Ca3Zn2P4 (C2/m)

This crystal was built from Ba3Zn2P4 (C2/m; itself a constructed crystal) by replacing Ba by Ca.

How was it computed?
Our DFT code relaxed the cell in r2SCAN, with our DFT code's soft PAW datasets, plane waves to 500 eV, Gaussian smearing of 0.02 eV. That geometry also served for the hybrid B3LYP (VASP). A copy was also relaxed with PBEsol (our DFT code).

Computing times, on virtual CPUs of a shared AMD EPYC server
Method | k-points | One run
r2SCAN (our DFT code) | 6×4×6 | 51 s on 1 CPU
r2SCAN (GPAW) | 6×4×6 | not given
PBEsol (our DFT code) | 6×4×6 | 30 s on 1 CPU
LAK (VASP) | 6×4×6 | not given
B3LYP (VASP) | 3×2×3 | not given
One run is the wall time to compute the 9-atom cell from scratch, at fixed geometry with those k-points, plus any analysis of its bands, orbitals and charges, which differs between methods.

The formation energy's elemental references include orthorhombic P. B3LYP is a global hybrid with parameters that were fitted to molecules.

Where are the atoms?
The crystal is monoclinic (C2/m). Its primitive cell in extended XYZ format, in Å:
9
Lattice="0 4.0419 0 -2.5194 0 6.0096 7.5295 -2.021 -0.0246" pbc="T T T"
P 2.617 0 1.179
P 2.393 2.021 4.806
P 6.618 0 1.913
P -1.608 2.021 4.072
Zn 4.88 0 0.157
Zn 0.13 2.021 5.828
Ca 0 0 0
Ca 0.704 0 3.426
Ca 4.306 2.021 2.559

What does the calculation predict?
Property | Method and value
Band gap (eV) | r2SCAN gives 0.00, B3LYP gives 0.27, PBEsol gives 0.00
Formation energy (eV/atom) | r2SCAN gives −1.016, PBEsol gives −0.895
Volume per atom (Å³) | r2SCAN gives 20.29, PBEsol gives 19.65
Bulk modulus (GPa) | PBEsol gives 65
Shear modulus (GPa) | PBEsol gives 42
Debye temperature from elasticity (K) | PBEsol gives 423

It has no band gap in r2SCAN. GAM in the program VASP disagrees on the formation energy, giving −0.470 eV/atom.

What is known of its stability?
At 0 K, r2SCAN finds no imaginary vibration at the zone centre.